Relaxed surfaces of Ti2VNi12Al (P-6m2)

Miller indices refer to the conventional cell with roughly a = 5.1 Å, c = 8.2 Å. A slab's termination, or an adsorbate's site, needn't be the most stable one. Unless it was free, the lattice is the bulk crystal's, which may come from another functional.

A (0001) slab (2 Al, 24 Ni, 4 Ti and 2 V atoms), relaxed in r2SCAN with the first 16 atoms held:
32
Lattice="5.0185 0 0 -2.5093 4.3462 0 0 0 28.9898" pbc="T T F"
Al 2.509 1.449 6.089
Ni 0 1.451 6.148
Ni -1.252 3.621 6.148
Ni 1.252 3.621 6.148
Ti 0 0 8.124
Ni -1.237 2.183 8.165
Ni 1.237 2.183 8.165
Ni 0 4.326 8.165
Ni 1.294 0.747 10.181
Ni 3.724 0.747 10.181
V 0 2.897 10.181
Ni 2.509 2.851 10.181
Ti 0 0 12.229
Ni -1.241 2.181 12.194
Ni 1.241 2.181 12.194
Ni 0 4.331 12.194
Al 2.509 1.449 14.265
Ni 0 1.497 14.26
Ni -1.213 3.598 14.26
Ni 1.213 3.598 14.26
Ti 0 0 16.287
Ni -1.241 2.181 16.325
Ni 1.241 2.181 16.325
Ni 0 4.331 16.325
Ni 1.287 0.743 18.334
Ni 3.731 0.743 18.334
Ni 2.509 2.86 18.334
V 0 2.897 18.387
Ti 0 0 20.322
Ni -1.224 2.191 20.325
Ni 1.224 2.191 20.325
Ni 0 4.311 20.325

A (0001) slab with H added as an adsorbate (6 Al, 1 H, 72 Ni, 12 Ti and 6 V atoms), relaxed in r2SCAN with the first 48 atoms held:
97
Lattice="0 8.6924 0 -7.5278 4.3462 0 0 0 28.9898" pbc="T T F"
Ti 0 0 6.163
Ni -3.795 2.191 6.162
Ni -1.224 2.191 6.162
Ni -5.019 4.311 6.162
Ti -2.509 4.346 6.163
Ni 0 4.311 6.162
Ni -6.304 6.537 6.162
Ni -3.733 6.537 6.162
Ni -1.285 6.537 6.162
Ti -5.019 8.692 6.163
Ni -2.509 8.657 6.162
Ni -6.242 10.883 6.162
V -5.019 2.897 8.101
V 0 2.897 8.101
V -2.509 7.244 8.101
Ni -1.288 0.743 8.153
Ni -2.509 2.859 8.153
Ni -6.24 5.09 8.153
Ni -3.797 5.09 8.153
Ni -1.222 5.09 8.153
Ni -5.019 7.206 8.153
Ni 0 7.206 8.153
Ni -6.306 9.436 8.153
Ni -3.731 9.436 8.153
Ti 0 0 10.196
Ni -3.777 2.181 10.162
Ni -1.241 2.181 10.162
Ni -5.019 4.331 10.162
Ti -2.509 4.346 10.196
Ni 0 4.331 10.162
Ni -6.287 6.527 10.162
Ni -3.751 6.527 10.162
Ni -1.268 6.527 10.162
Ti -5.019 8.692 10.196
Ni -2.509 8.677 10.162
Ni -6.26 10.873 10.162
Al -2.509 1.449 12.229
Ni 0 1.496 12.229
Ni -6.232 3.598 12.229
Ni -3.805 3.598 12.229
Ni -1.213 3.598 12.229
Al -5.019 5.795 12.229
Ni -2.509 5.842 12.229
Al 0 5.795 12.229
Ni -6.314 7.944 12.229
Ni -3.723 7.944 12.229
Ni -1.296 7.944 12.229
Ni -5.019 10.189 12.229
Ti 0 0 14.272
Ni -3.777 2.18 14.292
Ni -1.244 2.179 14.292
Ni -5.018 4.334 14.292
Ti -2.509 4.346 14.27
Ni 0 4.332 14.292
Ni -6.284 6.525 14.292
Ni -3.751 6.527 14.292
Ni -1.265 6.525 14.292
Ti -5.019 8.692 14.27
Ni -2.509 8.68 14.292
Ni -6.263 10.872 14.292
Ni -1.295 0.748 16.31
V -5.019 2.898 16.31
Ni -2.51 2.851 16.306
V 0 2.897 16.31
Ni -6.233 5.094 16.31
Ni -3.804 5.094 16.306
Ni -1.214 5.094 16.306
Ni -5.018 7.197 16.306
V -2.508 7.244 16.31
Ni 0 7.197 16.31
Ni -6.314 9.44 16.306
Ni -3.724 9.44 16.306
Ni -3.784 2.185 18.319
Ni -1.235 2.181 18.325
Ni -5.021 4.326 18.325
Ni 0 4.323 18.319
Ni -6.292 6.527 18.325
Ni -3.744 6.531 18.319
Ni -1.271 6.532 18.325
Ni -2.506 8.672 18.325
Ni -6.257 10.878 18.325
Ti 0 0 18.355
Ti -2.509 4.346 18.362
Ti -5.019 8.692 18.362
Ni -3.765 3.618 20.336
Ni -1.251 3.622 20.336
Ni -2.512 5.798 20.336
Ni -6.277 7.968 20.336
Ni -3.762 7.965 20.336
Ni -5.016 10.144 20.336
Ni 0 1.433 20.372
Al -2.515 1.452 20.388
Ni -6.287 3.63 20.372
Al -5.012 5.798 20.388
Al 0 5.788 20.388
Ni -1.241 7.976 20.372
H 0 0 21.292

A (0001) slab with H added as an adsorbate (6 Al, 1 H, 72 Ni, 12 Ti and 6 V atoms), relaxed in r2SCAN with the first 48 atoms held:
97
Lattice="0 8.6924 0 -7.5278 4.3462 0 0 0 28.9898" pbc="T T F"
Al -2.509 1.449 6.089
Ni 0 1.451 6.148
Ni -6.271 3.621 6.148
Ni -3.766 3.621 6.148
Ni -1.252 3.621 6.148
Al -5.019 5.795 6.089
Ni -2.509 5.797 6.148
Al 0 5.795 6.089
Ni -6.275 7.967 6.148
Ni -3.762 7.967 6.148
Ni -1.257 7.967 6.148
Ni -5.019 10.144 6.148
Ti 0 0 8.124
Ti -2.509 4.346 8.124
Ti -5.019 8.692 8.124
Ni -3.781 2.183 8.165
Ni -1.237 2.183 8.165
Ni -5.019 4.326 8.165
Ni 0 4.326 8.165
Ni -6.29 6.529 8.165
Ni -3.747 6.529 8.165
Ni -1.272 6.529 8.165
Ni -2.509 8.673 8.165
Ni -6.256 10.875 8.165
Ni -1.294 0.747 10.181
V -5.019 2.897 10.181
Ni -2.509 2.851 10.181
V 0 2.897 10.181
Ni -6.233 5.094 10.181
Ni -3.804 5.094 10.181
Ni -1.215 5.094 10.181
Ni -5.019 7.198 10.181
V -2.509 7.244 10.181
Ni 0 7.198 10.181
Ni -6.313 9.44 10.181
Ni -3.724 9.44 10.181
Ti 0 0 12.229
Ni -3.777 2.181 12.194
Ni -1.241 2.181 12.194
Ni -5.019 4.331 12.194
Ti -2.509 4.346 12.229
Ni 0 4.331 12.194
Ni -6.287 6.527 12.194
Ni -3.751 6.527 12.194
Ni -1.268 6.527 12.194
Ti -5.019 8.692 12.229
Ni -2.509 8.677 12.194
Ni -6.26 10.873 12.194
Al -2.507 1.448 14.26
Ni 0 1.497 14.264
Ni -6.232 3.598 14.262
Ni -3.805 3.598 14.262
Ni -1.213 3.597 14.264
Al -5.019 5.797 14.26
Ni -2.51 5.843 14.264
Al -0.002 5.794 14.26
Ni -6.315 7.944 14.264
Ni -3.722 7.944 14.264
Ni -1.296 7.943 14.264
Ni -5.019 10.189 14.262
Ti -0.001 0.001 16.285
Ni -3.776 2.18 16.329
Ni -1.242 2.182 16.332
Ni -5.019 4.332 16.329
Ti -2.508 4.347 16.285
Ni -6.288 6.526 16.332
Ni -3.75 6.526 16.332
Ni -1.268 6.528 16.332
Ni -7.526 8.677 16.332
Ti -5.019 8.691 16.285
Ni -2.511 8.677 16.332
Ni -6.261 10.873 16.329
Ni -1.289 0.744 18.342
V -5.019 2.897 18.334
Ni -2.514 2.861 18.346
Ni -6.239 5.085 18.346
Ni -3.798 5.085 18.346
Ni -1.22 5.09 18.342
Ni -5.019 7.204 18.342
Ni -6.302 9.439 18.346
Ni -3.735 9.439 18.346
Ni -7.523 11.553 18.346
V 0 2.897 18.382
V -2.509 7.244 18.382
Ti -0.029 0.017 20.322
Ni -3.792 2.189 20.339
Ni -1.228 2.197 20.331
Ni -5.019 4.314 20.339
Ti -2.48 4.363 20.322
Ni -6.307 6.53 20.331
Ni -3.73 6.53 20.331
Ni -1.281 6.543 20.331
Ni -7.521 8.657 20.331
Ti -5.019 8.658 20.322
Ni -2.517 8.657 20.331
Ni -6.245 10.882 20.339
H -5.019 2.897 21.292
